Relaxed structures: R-3c RhF3(01-12) on C2/c Nb2O5(100)

1 cell of RhF3(01-12) on 1 of Nb2O5(100), with [2-1-10] along [010]; the film is strained by +4.5% and +0.6% in the plane and −0.5% along its normal. The learned potential PET-MAD placed the film on the substrate, for up to three pairs of terminations. DFT then relaxed up to 6 Å on each side of the interface, with the rest of the substrate held and the rest of the film rigid, and the same atoms of each slab alone.

The interface (42 F, 12 Nb, 30 O and 14 Rh atoms), relaxed in r2SCAN+rVV10:
98
Lattice="4.868 0 0 0 5.5447 0 0 0 57.6" pbc="T T F"
O 4.728 2.349 7.135
O 0.142 5.122 7.138
Nb 3.782 0.767 7.936
O 2.331 2.125 7.92
Nb 1.077 3.539 7.935
O 2.537 4.896 7.918
O 4.353 0.87 9.727
O 0.513 3.641 9.727
O 2.152 0.005 11.063
O 2.714 2.777 11.063
Nb 3.685 1.32 11.465
Nb 1.184 4.093 11.465
O 0.352 2.2 12.27
O 4.516 4.972 12.27
O 2.786 1.142 13.362
O 2.082 3.915 13.362
Nb 1.259 2.033 14.178
Nb 3.609 4.805 14.178
O 0.276 0.571 14.56
O 4.592 3.344 14.56
O 1.948 2.5 15.899
O 2.92 5.272 15.899
O 4.592 1.657 17.239
O 0.276 4.429 17.239
Nb 3.609 0.195 17.621
Nb 1.259 2.967 17.621
O 2.082 1.086 18.436
O 2.786 3.858 18.436
O 4.537 0.057 19.552
O 0.404 2.778 19.55
Nb 3.692 3.681 20.254
Nb 1.188 0.935 20.457
O 2.787 2.179 20.7
O 2.158 4.993 20.707
O 4.355 4.143 21.931
O 0.946 1.287 22.356
O 1.429 4.377 23.625
O 3.355 2.211 23.789
Nb 4.518 3.752 23.773
Nb 2.071 0.713 23.899
O 3.699 5.266 24.344
O 1.274 0.965 25.478
F 0.216 3.459 25.723
F 2.637 4.457 26.84
F 3.42 1.666 26.905
Rh 1.782 0.648 27.382
Rh 4.216 3.394 27.481
F 0.943 2.346 28.031
F 0.173 5.148 27.954
F 2.526 0.403 29.213
F 3.309 3.229 29.22
F 0.094 1.242 30.416
F 0.852 4.015 30.41
Rh 1.692 0.189 30.988
Rh 4.127 2.965 30.996
F 2.526 1.913 31.573
F 3.296 4.687 31.565
F 0.105 2.728 32.76
F 0.846 5.497 32.759
F 3.291 0.771 33.943
F 2.525 3.543 33.948
Rh 4.126 2.492 34.531
Rh 1.692 5.265 34.531
F 0.862 1.445 35.108
F 0.092 4.215 35.116
F 3.28 2.255 36.302
F 2.539 5.03 36.303
F 0.091 0.3 37.491
F 0.857 3.073 37.486
Rh 4.126 2.022 38.074
Rh 1.692 4.794 38.074
F 2.526 0.972 38.66
F 3.296 3.747 38.651
F 0.105 1.788 39.846
F 0.846 4.557 39.845
F 2.525 2.603 41.034
F 3.291 5.375 41.03
Rh 4.126 1.552 41.617
Rh 1.692 4.324 41.617
F 0.862 0.504 42.194
F 0.092 3.274 42.203
F 3.28 1.315 43.389
F 2.539 4.09 43.389
F 0.857 2.132 44.573
F 0.091 4.905 44.578
Rh 4.13 1.081 45.159
Rh 1.696 3.853 45.162
F 2.537 0.027 45.741
F 3.292 2.799 45.74
F 0.063 0.849 46.938
F 0.828 3.616 46.936
F 2.462 1.69 48.17
F 3.211 4.456 48.169
Rh 4.039 0.628 48.741
Rh 1.593 3.415 48.726
F 0.733 5.102 49.334
F 0.034 2.328 49.359
F 3.287 0.404 50.439

The strained slab of R-3c RhF3(01-12) alone (42 F and 14 Rh atoms), relaxed in r2SCAN+rVV10:
56
Lattice="4.868 0 0 0 5.5447 0 0 0 38.4" pbc="T T F"
F 0.139 3.631 6.856
F 3.351 1.73 7.945
F 2.673 4.514 7.948
Rh 1.803 0.64 8.571
Rh 4.225 3.421 8.55
F 0.924 2.343 9.149
F 0.201 5.133 9.13
F 2.564 0.444 10.349
F 3.313 3.203 10.354
F 0.101 1.242 11.548
F 0.864 4.02 11.546
Rh 1.699 0.197 12.117
Rh 4.133 2.968 12.118
F 2.538 1.917 12.702
F 3.308 4.692 12.694
F 0.117 2.733 13.889
F 0.858 5.502 13.888
F 3.303 0.775 15.072
F 2.537 3.548 15.077
Rh 4.138 2.497 15.66
Rh 1.705 5.27 15.66
F 0.875 1.449 16.237
F 0.104 4.22 16.245
F 3.292 2.26 17.431
F 2.551 5.035 17.432
F 0.103 0.305 18.62
F 0.869 3.078 18.615
Rh 4.139 2.027 19.203
Rh 1.704 4.799 19.203
F 2.538 0.977 19.788
F 3.308 3.752 19.78
F 0.117 1.793 20.975
F 0.858 4.562 20.974
F 2.537 2.607 22.163
F 3.303 5.38 22.158
Rh 4.138 1.556 22.746
Rh 1.705 4.329 22.746
F 0.875 0.509 23.323
F 0.104 3.279 23.331
F 3.292 1.319 24.517
F 2.551 4.095 24.518
F 0.869 2.137 25.702
F 0.103 4.91 25.706
Rh 4.143 1.085 26.288
Rh 1.709 3.858 26.291
F 2.55 0.032 26.869
F 3.305 2.804 26.869
F 0.076 0.854 28.066
F 0.84 3.621 28.064
F 2.474 1.695 29.299
F 3.224 4.461 29.297
Rh 4.052 0.633 29.869
Rh 1.606 3.42 29.855
F 0.047 2.332 30.487
F 0.745 5.107 30.463
F 3.3 0.409 31.568
